Relaxed structures: P63/mmc Tb(0001) on P-4m2 InGaSb2(112) [zincblende (110)]

10 cells of Tb(0001) on 2 of InGaSb2(112), with [1-100] along [1-10]; the film is strained by −0.2% and −1.4% in the plane and +0.7% along its normal. The learned potential PET-MAD placed the film on the substrate, for up to three pairs of terminations. DFT then relaxed up to 6 Å on each side of the interface, with the rest of the substrate held and the rest of the film rigid, and the same atoms of each slab alone.

The interface (Ga20In20Sb40Tb50), relaxed in r2SCAN+rVV10:
130
Lattice="6.2857 0 0 0 17.9242 0 0 0 48" pbc="T T F"
Sb 1.496 8.559 6.829
Sb 1.496 17.521 6.829
Sb 1.278 4.318 6.98
Sb 1.278 13.28 6.98
In 2.678 1.993 7.672
Ga 2.702 6.405 7.736
In 2.678 10.956 7.672
Ga 2.702 15.367 7.736
In 0.081 8.692 9.305
In 0.081 17.654 9.305
Ga 0.04 4.2 9.353
Sb 4.767 6.367 9.359
Ga 0.04 13.162 9.353
Sb 4.767 15.329 9.359
Sb 4.758 2.045 9.515
Sb 4.758 11.007 9.515
Ga 3.143 1.987 11.645
Sb 1.571 4.149 11.567
In 3.143 6.468 11.645
Ga 3.143 10.949 11.645
Sb 1.571 13.111 11.567
In 3.143 15.43 11.645
Sb 1.571 8.787 11.722
Sb 1.571 17.749 11.722
Sb 4.714 1.944 13.807
Sb 4.714 10.906 13.807
In 0 4.263 13.885
Ga 0 8.745 13.885
In 0 13.226 13.885
Ga 0 17.707 13.885
Sb 4.714 6.583 13.962
Sb 4.714 15.545 13.962
Sb 1.571 8.702 16.047
Sb 1.571 17.664 16.047
In 3.143 2.059 16.125
Ga 3.143 6.54 16.125
In 3.143 11.021 16.125
Ga 3.143 15.502 16.125
Sb 1.571 4.378 16.202
Sb 1.571 13.341 16.202
Sb 4.714 6.498 18.288
Sb 4.714 15.46 18.288
Sb 4.714 2.174 18.443
Ga 0 4.336 18.365
In 0 8.817 18.365
Sb 4.714 11.136 18.443
Ga 0 13.298 18.365
In 0 17.779 18.365
Sb 1.571 4.294 20.528
Sb 1.571 13.256 20.528
Ga 3.143 2.132 20.605
In 3.143 6.613 20.605
Ga 3.143 11.094 20.605
In 3.143 15.575 20.605
Sb 1.571 8.932 20.683
Sb 1.571 17.894 20.683
Sb 4.69 2.078 22.791
Ga 6.249 8.878 22.793
Sb 4.692 11.048 22.779
Ga 6.249 17.859 22.812
In 0.03 4.365 22.856
Sb 4.757 6.695 22.907
In 0.006 13.34 22.86
Sb 4.715 15.663 22.928
Sb 1.585 8.793 24.888
Ga 3.015 15.626 24.989
Sb 1.504 17.808 24.982
Sb 1.711 4.519 25.102
Ga 3.255 6.696 25.098
In 3.086 11.151 25.084
In 3.229 2.139 25.199
Sb 1.453 13.458 25.28
Sb 4.268 15.689 27.324
Ga 0.43 4.647 27.384
Sb 4.655 6.63 27.416
In 0.476 8.838 27.416
Sb 4.893 2.372 27.513
Sb 4.448 11.032 27.547
In 0.261 17.646 27.482
Ga 6.239 13.451 27.577
Tb 2.697 13.553 29.168
Tb 2.256 2.842 29.473
Tb 2.212 6.455 29.614
Tb 2.531 17.086 29.743
Tb 2.397 10.034 29.84
Tb 5.334 4.601 29.879
Tb 5.887 15.375 29.886
Tb 5.357 8.324 30.011
Tb 5.559 0.957 30.142
Tb 5.854 11.845 30.053
Tb 3.318 4.619 32.497
Tb 3.49 15.338 32.487
Tb 3.305 1.075 32.581
Tb 3.338 8.19 32.624
Tb 3.412 11.854 32.55
Tb 0.241 2.89 32.692
Tb 0.2 6.415 32.651
Tb 0.244 9.989 32.761
Tb 0.386 13.633 32.751
Tb 0.292 17.151 32.768
Tb 5.475 1.054 35.453
Tb 2.332 2.846 35.453
Tb 5.475 4.639 35.453
Tb 2.332 6.431 35.453
Tb 5.475 8.223 35.453
Tb 2.332 10.016 35.453
Tb 5.475 11.808 35.453
Tb 2.332 13.601 35.453
Tb 5.475 15.393 35.453
Tb 2.332 17.186 35.453
Tb 3.389 1.047 38.331
Tb 0.246 2.839 38.331
Tb 3.389 4.631 38.331
Tb 0.246 6.424 38.331
Tb 3.389 8.216 38.331
Tb 0.246 10.009 38.331
Tb 3.389 11.801 38.331
Tb 0.246 13.594 38.331
Tb 3.389 15.386 38.331
Tb 0.246 17.178 38.331
Tb 5.471 1.041 41.082
Tb 2.329 2.833 41.082
Tb 5.471 4.626 41.082
Tb 2.329 6.418 41.082
Tb 5.471 8.21 41.082
Tb 2.329 10.003 41.082
Tb 5.471 11.795 41.082
Tb 2.329 13.588 41.082
Tb 5.471 15.38 41.082
Tb 2.329 17.172 41.082

The strained slab of P63/mmc Tb(0001) alone (Tb50), relaxed in r2SCAN+rVV10:
50
Lattice="6.2857 0 0 0 17.9242 0 0 0 25.6" pbc="T T F"
Tb 5.495 1.068 7.172
Tb 2.353 2.861 7.172
Tb 5.495 4.653 7.172
Tb 2.353 6.446 7.172
Tb 5.495 8.238 7.172
Tb 2.353 10.03 7.172
Tb 5.495 11.823 7.172
Tb 2.353 13.615 7.172
Tb 5.495 15.408 7.172
Tb 2.353 17.2 7.172
Tb 3.413 1.073 9.923
Tb 0.27 2.865 9.923
Tb 3.413 4.658 9.923
Tb 0.27 6.45 9.923
Tb 3.413 8.243 9.923
Tb 0.27 10.035 9.923
Tb 3.413 11.828 9.923
Tb 0.27 13.62 9.923
Tb 3.413 15.412 9.923
Tb 0.27 17.205 9.923
Tb 5.5 1.08 12.8
Tb 2.357 2.872 12.8
Tb 5.5 4.664 12.8
Tb 2.357 6.457 12.8
Tb 5.5 8.249 12.8
Tb 2.357 10.042 12.8
Tb 5.5 11.834 12.8
Tb 2.357 13.627 12.8
Tb 5.5 15.419 12.8
Tb 2.357 17.211 12.8
Tb 3.414 1.073 15.677
Tb 0.271 2.865 15.677
Tb 3.414 4.657 15.677
Tb 0.271 6.45 15.677
Tb 3.414 8.242 15.677
Tb 0.271 10.035 15.677
Tb 3.414 11.827 15.677
Tb 0.271 13.619 15.677
Tb 3.414 15.412 15.677
Tb 0.271 17.204 15.677
Tb 5.496 1.067 18.428
Tb 2.353 2.859 18.428
Tb 5.496 4.652 18.428
Tb 2.353 6.444 18.428
Tb 5.496 8.236 18.428
Tb 2.353 10.029 18.428
Tb 5.496 11.821 18.428
Tb 2.353 13.614 18.428
Tb 5.496 15.406 18.428
Tb 2.353 17.198 18.428
